Relaxed surfaces of GeSe (Pnma)

Miller indices refer to the conventional cell with roughly a = 11.0 Å, b = 3.8 Å, c = 4.5 Å. A slab's termination, or an adsorbate's site, needn't be the most stable one. Unless it was free, the lattice is the bulk crystal's, which may come from another functional.

A (100) slab (4 Ge and 4 Se atoms), relaxed in r2SCAN+D4:
8
Lattice="3.7898 0 0 0 4.5931 0 0 0 22.1519" pbc="T T F"
Ge 0.947 0.505 6.995
Se 2.842 2.22 7.179
Se 0.947 4.528 9.456
Ge 2.842 2.815 9.658
Ge 0.947 1.778 12.494
Se 2.842 0.065 12.696
Se 0.947 2.373 14.972
Ge 2.842 4.088 15.157

A (001) slab (12 Ge and 12 Se atoms), relaxed in r2SCAN+D4:
24
Lattice="3.7898 0 0 0 11.0085 0 0 0 28.888" pbc="T T F"
Ge 0.947 10.363 7.53
Se 0.947 1.6 8.739
Se 2.842 9.42 8.949
Ge 2.842 6.849 9.265
Ge 2.842 1.248 10.44
Se 2.842 3.748 10.972
Se 0.947 7.051 10.958
Ge 0.947 9.588 11.584
Ge 0.947 4.032 12.67
Se 0.947 1.554 13.341
Se 2.842 9.288 13.265
Ge 2.842 6.801 13.857
Ge 2.842 1.297 15.031
Se 0.947 7.058 15.547
Se 2.842 3.783 15.623
Ge 0.947 9.536 16.218
Ge 0.947 4.083 17.304
Se 0.947 1.547 17.93
Se 2.842 9.253 17.916
Ge 2.842 6.752 18.448
Ge 2.842 1.345 19.623
Se 2.842 3.916 19.939
Se 0.947 7.105 20.149
Ge 0.947 4.859 21.358

A (201) slab (12 Ge and 12 Se atoms), relaxed in r2SCAN+D4:
24
Lattice="3.7898 0 0 0 14.3379 0 0 0 22.968" pbc="T T F"
Se 0.947 8.648 6.927
Se 2.842 11.788 7.229
Ge 0.947 6.091 7.439
Ge 2.842 1.362 8.432
Ge 2.842 9.503 8.416
Ge 0.947 13.024 8.4
Se 0.947 2.983 8.747
Se 2.842 6.338 9.134
Se 0.947 11.568 10.476
Ge 2.842 4.414 10.827
Se 2.842 0.501 10.922
Ge 0.947 8.194 11.012
Se 0.947 5.761 12.046
Ge 2.842 12.406 11.956
Ge 0.947 1.848 12.141
Se 2.842 9.032 12.492
Se 0.947 14.262 13.834
Se 2.842 3.279 14.221
Ge 0.947 4.9 14.536
Ge 2.842 7.576 14.568
Ge 0.947 11.096 14.552
Ge 2.842 0.171 15.529
Se 0.947 8.812 15.739
Se 2.842 11.951 16.041
